Relaxed structures: R-3c NaNO3(10-11) on P21/m ZrS3(001)

2 cells of NaNO3(10-11) on 3 of ZrS3(001), with [1-210] along [100]; the film is strained by +2.1% and −1.1% in the plane and +0.4% along its normal. The learned potential PET-MAD placed the film on the substrate, for up to three pairs of terminations. DFT then relaxed up to 6 Å on each side of the interface, with the rest of the substrate held and the rest of the film rigid, and the same atoms of each slab alone.

The interface (18 N, 18 Na, 54 O, 54 S and 18 Zr atoms), relaxed in r2SCAN+rVV10:
162
Lattice="0 5.1429 0 -10.9101 0 0 0 0 60.48" pbc="T T F"
S -10.007 1.978 7.682
S -6.37 1.978 7.682
S -2.734 1.978 7.682
S -10 5.057 7.676
S -6.364 5.057 7.676
S -2.727 5.057 7.676
Zr -8.184 0.947 9.251
Zr -4.548 0.947 9.251
Zr -0.911 0.947 9.251
S -8.183 3.519 10.164
S -4.546 3.519 10.164
S -0.909 3.519 10.164
S -10.002 0.942 11.115
S -6.365 0.942 11.115
S -2.728 0.942 11.115
Zr -10.001 3.515 12.027
Zr -6.364 3.515 12.027
Zr -2.728 3.515 12.027
S -8.183 2.474 13.586
S -4.546 2.474 13.586
S -0.909 2.474 13.586
S -8.183 4.537 13.606
S -4.546 4.537 13.606
S -0.909 4.537 13.606
S -10.001 1.086 16.626
S -6.364 1.086 16.626
S -2.728 1.086 16.626
S -10.001 3.149 16.646
S -6.364 3.149 16.646
S -2.728 3.149 16.646
Zr -8.183 2.108 18.206
Zr -4.546 2.108 18.206
Zr -0.909 2.108 18.206
S -8.183 4.681 19.103
S -4.546 4.681 19.103
S -0.909 4.681 19.103
S -10.001 2.108 20.076
S -6.364 2.108 20.076
S -2.728 2.108 20.076
Zr -10.001 4.681 20.973
Zr -6.364 4.681 20.973
Zr -2.728 4.681 20.973
S -8.183 3.64 22.533
S -4.546 3.64 22.533
S -0.909 3.64 22.533
S -8.183 0.56 22.553
S -4.546 0.56 22.553
S -0.909 0.56 22.553
S -10.001 2.251 25.573
S -6.364 2.251 25.573
S -2.728 2.251 25.573
S -10.001 4.315 25.592
S -6.364 4.315 25.592
S -2.728 4.315 25.592
Zr -8.183 3.274 27.152
Zr -4.546 3.274 27.152
Zr -0.909 3.274 27.152
S -0.903 0.699 28.049
S -8.191 0.704 28.051
S -4.541 0.705 28.051
S -10.002 3.274 29.025
S -6.367 3.271 29.018
S -2.723 3.273 29.021
Zr -10.007 0.704 29.935
Zr -6.371 0.699 29.909
Zr -2.708 0.701 29.919
S -4.551 4.789 31.443
S -8.174 1.725 31.516
S -4.542 1.713 31.488
S -0.906 1.766 31.47
S -8.181 4.799 31.484
S -0.915 4.839 31.532
Na -5.372 2.829 34.047
O -6.227 0.592 34.06
O -3.199 3.704 34.187
O -2.373 1.714 34.466
N -6.946 0.094 34.949
N -2.504 2.887 34.855
O -7.166 3.998 34.937
O -7.431 0.802 35.858
O -1.981 3.281 35.923
Na -3.201 0.157 35.978
Na -8.816 2.736 36.017
O -10.115 4.662 35.991
O -4.735 1.986 36.13
N -10.392 0.154 37.02
O -10.397 1.411 37.006
O -4.976 3.971 36.969
N -5.001 2.725 37.105
Na -1.094 2.77 38.02
Na -6.59 0.21 38.062
O -2.518 0.88 38.077
O -7.946 3.417 38.079
O -10.679 4.695 38.088
O -5.3 2.212 38.201
N -2.707 0.237 39.136
O -8.173 1.542 39.147
N -8.153 2.794 39.147
O -2.725 4.128 39.116
Na -9.822 0.23 40.201
O -2.878 0.851 40.21
O -0.409 2.172 40.187
Na -4.367 2.802 40.201
O -8.333 3.422 40.21
O -5.864 4.744 40.187
N -6.019 0.213 41.268
O -5.841 1.449 41.306
N -0.564 2.784 41.268
O -0.386 4.021 41.306
Na -2.204 0.227 42.308
O -8.971 0.864 42.303
O -0.899 2.167 42.318
Na -7.659 2.799 42.308
O -3.516 3.435 42.303
O -6.355 4.739 42.318
N -9.312 0.244 43.349
O -4.036 1.581 43.306
N -3.857 2.815 43.349
O -9.492 4.152 43.306
Na -5.504 0.23 44.422
O -9.47 0.851 44.431
O -7.001 2.172 44.408
Na -0.049 2.802 44.422
O -4.015 3.422 44.431
O -1.546 4.744 44.408
N -1.7 0.213 45.489
O -1.522 1.449 45.527
N -7.155 2.784 45.489
O -6.978 4.021 45.527
Na -8.796 0.227 46.529
O -4.653 0.864 46.524
O -7.491 2.167 46.539
Na -3.341 2.799 46.529
O -10.108 3.435 46.524
O -2.036 4.739 46.539
N -4.906 0.271 47.598
N -10.366 2.849 47.603
O -4.901 4.17 47.642
O -10.36 1.606 47.666
O -7.814 4.832 48.517
O -5.169 0.939 48.624
O -2.433 2.196 48.647
Na -6.57 2.826 48.645
O -10.618 3.529 48.625
Na -1.155 0.24 48.709
N -8.104 0.201 49.618
N -2.744 2.767 49.722
O -8.141 1.442 49.766
O -2.73 4.018 49.772
O -8.357 4.594 50.593
Na -4.369 0.194 50.709
O -3.038 2.101 50.719
Na -9.945 2.813 50.717
O -0.193 0.772 50.811
O -5.731 3.343 50.92
N -10.546 0.412 51.875
O -6.007 1.423 51.885
N -6.18 2.671 51.869
O -10.638 4.392 52.288
O -9.847 1.252 52.506
Na -7.807 0.192 52.719
O -6.806 3.215 52.801

The strained slab of R-3c NaNO3(10-11) alone (18 N, 18 Na and 54 O atoms), relaxed in r2SCAN+rVV10:
90
Lattice="0 5.1429 0 -10.9101 0 0 0 0 32" pbc="T T F"
O -6.218 0.485 6.609
Na -5.324 2.664 6.616
O -3.307 3.783 6.857
O -2.568 1.755 7.066
N -2.618 2.925 7.475
N -6.903 5.136 7.532
O -7.091 3.891 7.554
O -7.385 0.711 8.437
O -2.023 3.27 8.524
Na -3.23 0.176 8.642
Na -8.758 2.666 8.662
O -10.081 4.586 8.68
O -4.785 1.988 8.789
O -10.38 1.367 9.632
N -10.381 0.111 9.679
O -4.972 3.967 9.656
N -5.024 2.722 9.772
Na -1.088 2.75 10.64
Na -6.594 0.194 10.704
O -2.528 0.877 10.728
O -7.957 3.405 10.728
O -10.693 4.684 10.759
O -5.328 2.2 10.865
N -2.704 0.227 11.785
O -8.175 1.53 11.79
N -8.156 2.782 11.796
O -2.711 4.119 11.758
O -0.403 2.16 12.836
O -5.858 4.732 12.836
Na -9.816 0.218 12.851
O -2.872 0.838 12.859
Na -4.361 2.789 12.851
O -8.327 3.41 12.859
N -6.013 0.2 13.917
N -0.558 2.772 13.917
O -5.835 1.437 13.956
O -0.38 4.008 13.956
Na -2.198 0.215 14.957
O -8.965 0.852 14.952
O -0.893 2.155 14.967
Na -7.653 2.786 14.957
O -3.51 3.423 14.952
O -6.348 4.726 14.967
N -9.306 0.232 15.998
O -4.03 1.568 15.955
N -3.851 2.803 15.998
O -9.485 4.14 15.955
Na -5.497 0.218 17.072
O -9.464 0.838 17.08
O -6.995 2.16 17.058
Na -0.042 2.789 17.072
O -4.009 3.41 17.08
O -1.54 4.732 17.058
N -1.694 0.2 18.138
N -7.149 2.772 18.138
O -1.516 1.437 18.177
O -6.971 4.008 18.177
Na -8.79 0.215 19.178
O -4.647 0.852 19.173
O -7.485 2.155 19.188
Na -3.334 2.786 19.178
O -10.102 3.423 19.173
O -2.03 4.726 19.188
N -4.9 0.259 20.247
O -10.354 1.594 20.315
N -10.36 2.837 20.253
O -4.894 4.158 20.291
O -7.808 4.82 21.166
O -5.163 0.926 21.274
O -2.427 2.184 21.296
Na -6.564 2.814 21.294
O -10.612 3.517 21.274
Na -1.149 0.228 21.359
N -8.098 0.189 22.268
O -8.135 1.43 22.415
N -2.738 2.755 22.371
O -2.724 4.006 22.422
O -8.351 4.582 23.242
Na -4.363 0.182 23.358
O -3.032 2.089 23.368
Na -9.938 2.8 23.366
O -0.187 0.76 23.46
O -5.725 3.331 23.57
N -10.54 0.4 24.524
O -6 1.411 24.534
N -6.174 2.659 24.518
O -10.632 4.379 24.937
O -9.841 1.239 25.155
Na -7.801 0.179 25.368
O -6.8 3.203 25.451
